Relaxed crystal structures

Sc2GaS (Cmcm), relaxed in r2SCAN+rVV10:
{"group": "Cmcm", "cell": {"a": 3.871, "b": 20.394, "c": 3.756}, "sites": [["Sc", "4c", 0, 0.0679, 0.25], ["Sc", "4c", 0, 0.3173, 0.25], ["Ga", "4c", 0, 0.4581, 0.25], ["S", "4c", 0, 0.1915, 0.25]]}

Ga5As3S3 (Cm), relaxed in r2SCAN+rVV10:
{"group": "Cm", "cell": {"a": 6.648, "b": 11.587, "c": 6.748, "beta": 110.12}, "sites": [["Ga", "4b", 0, 0.3377, 0], ["Ga", "2a", 0.4889, 0, 0.5353], ["Ga", "4b", 0.4995, 0.3371, 0.5299], ["As", "4b", 0.1117, 0.3323, 0.387], ["As", "2a", 0.6736, 0, 0.9078], ["S", "2a", 0.1149, 0, 0.4021], ["S", "4b", 0.1252, 0.1653, 0.8947]]}
